Relaxed structures: BaZrO3/Ba0.5Ca0.5Zr0.25Hf0.75O3 on BaZrO3(001)

Each layer is strained to the substrate's lattice, and an alloy is one ordered cell. In a superlattice, the layers' middles were held while the interfaces relaxed.

Bulk Ba0.5Ca0.5Zr0.25Hf0.75O3, strained in its (001) plane, started from a⁻a⁻c⁻ tilts (Ba0.5Ca0.5Zr0.25Hf0.75O3), relaxed in r2SCAN:
{"group": "P-1", "cell": {"a": 5.947, "b": 5.947, "c": 8.101, "alpha": 90.02, "beta": 90.04, "gamma": 90.0}, "sites": [["Ba", "2i", 0.0066, 0.5072, 0.2505], ["Ca", "2i", 0.4841, 0.9824, 0.7485], ["Hf", "1b", 0, 0, 0.5], ["Hf", "1e", 0.5, 0.5, 0], ["Hf", "1h", 0.5, 0.5, 0.5], ["O", "2i", 0.069, 0.9645, 0.7491], ["O", "2i", 0.2248, 0.2771, 0.0012], ["O", "2i", 0.2286, 0.2714, 0.4987], ["O", "2i", 0.2804, 0.7805, 0.4534], ["O", "2i", 0.2857, 0.7831, 0.048], ["O", "2i", 0.4628, 0.566, 0.7499], ["Zr", "1a", 0, 0, 0]]}

A superlattice of the two layers (18 Ba, 6 Ca, 8 Hf, 72 O and 16 Zr atoms), relaxed in r2SCAN:
120
Lattice="5.947 0 0 0 5.947 0 -0.009 0.016 49.6121" pbc="T T T"
O 1.323 4.338 0.041
O 4.611 1.682 0.093
O 4.318 4.616 0.094
Ba 2.971 0.001 1.988
O 0.205 0.357 2.043
O 2.596 2.789 2.044
Ca 0.165 2.778 2.107
O 4.675 4.243 3.662
O 4.313 1.333 4.045
Hf 5.938 5.92 4.047
Hf 2.99 2.983 4.051
O 1.646 4.613 4.059
O 1.276 1.696 4.392
Ba 2.924 0.051 6.068
Ca 5.847 3.066 6.076
O 3.375 3.192 6.078
O 5.727 5.537 6.071
O 1.288 1.704 7.713
Zr 5.944 0.006 8.101
O 4.297 1.344 8.093
Hf 2.97 2.979 8.101
O 1.643 4.615 8.109
O 4.653 4.255 8.49
O 0.209 0.417 10.134
O 2.575 2.76 10.128
Ca 0.099 2.886 10.138
Ba 3.011 5.915 10.13
O 4.637 4.287 11.773
O 1.61 4.597 12.143
Hf 5.942 0.009 12.152
O 4.328 1.368 12.16
Hf 2.969 2.982 12.152
O 1.3 1.677 12.53
Ba 2.926 0.049 14.173
Ca 5.838 3.079 14.165
O 3.362 3.204 14.175
O 5.728 5.548 14.169
O 1.284 1.711 15.818
Zr -0.003 0.019 16.21
O 4.294 1.353 16.193
Hf 2.967 2.986 16.208
O 1.642 4.626 16.22
O 4.649 4.262 16.605
O 0.183 0.436 18.249
O 2.573 2.766 18.238
Ca 0.084 2.901 18.246
Ba 3.022 5.916 18.25
O 4.656 4.275 19.945
O 1.631 4.649 20.238
Hf 5.941 0.033 20.282
O 4.294 1.367 20.312
Hf 2.92 2.984 20.275
O 1.248 1.733 20.656
Ca 5.699 3.133 22.207
O 3.281 3.215 22.289
O 5.777 5.582 22.293
Ba 2.959 0.016 22.353
O 4.656 1.676 24.211
O 1.635 1.372 24.262
Zr 5.933 0.018 24.357
Zr 2.971 3.003 24.361
O 1.372 4.342 24.351
O 4.329 4.624 24.581
Ba 5.937 2.996 26.441
Ba 2.954 0.016 26.505
O 0.047 0.109 26.461
O 2.956 2.878 26.461
O 4.499 4.431 28.52
O 1.529 4.521 28.543
Zr -0.005 0.022 28.573
O 4.406 1.451 28.601
O 1.433 1.551 28.642
Zr 2.967 2.981 28.574
Ba 2.965 0.013 30.686
O 2.984 3.016 30.68
Ba 5.938 2.993 30.68
O 5.929 5.932 30.68
Zr 5.938 0.016 32.791
O 1.478 1.503 32.786
O 4.451 1.503 32.796
Zr 2.964 2.989 32.791
O 1.478 4.476 32.786
O 4.451 4.476 32.796
O -0.002 0.016 34.894
Ba 2.964 0.016 34.894
O 2.957 2.989 34.894
Ba 5.938 2.989 34.894
Zr 5.938 0.016 36.996
O 1.478 1.503 37.001
O 4.451 1.503 36.991
Zr 2.964 2.989 36.996
O 1.478 4.476 37.001
O 4.451 4.476 36.991
Ba 2.965 0.016 39.099
O 5.931 0.016 39.099
O 2.972 2.99 39.099
Ba 5.938 2.99 39.099
Zr -0.007 0.021 41.199
O 1.507 1.474 41.167
O 4.479 1.535 41.209
Zr 2.96 2.989 41.199
O 1.446 4.449 41.19
O 4.421 4.508 41.229
Ba 2.962 0.019 43.294
O 0.034 0.054 43.301
O 2.91 2.968 43.301
Ba 5.937 2.992 43.301
O 4.496 4.435 45.312
Zr 5.93 0.019 45.399
O 4.395 1.461 45.385
Zr 2.965 2.997 45.4
O 1.521 4.535 45.419
O 1.426 1.557 45.472
Ba -0.004 2.986 47.524
O 3.038 3.081 47.505
O 5.824 5.929 47.504
Ba 2.968 5.955 47.46
O 1.612 1.381 49.363
Zr -0.002 0.021 49.598
Zr 2.963 2.984 49.601
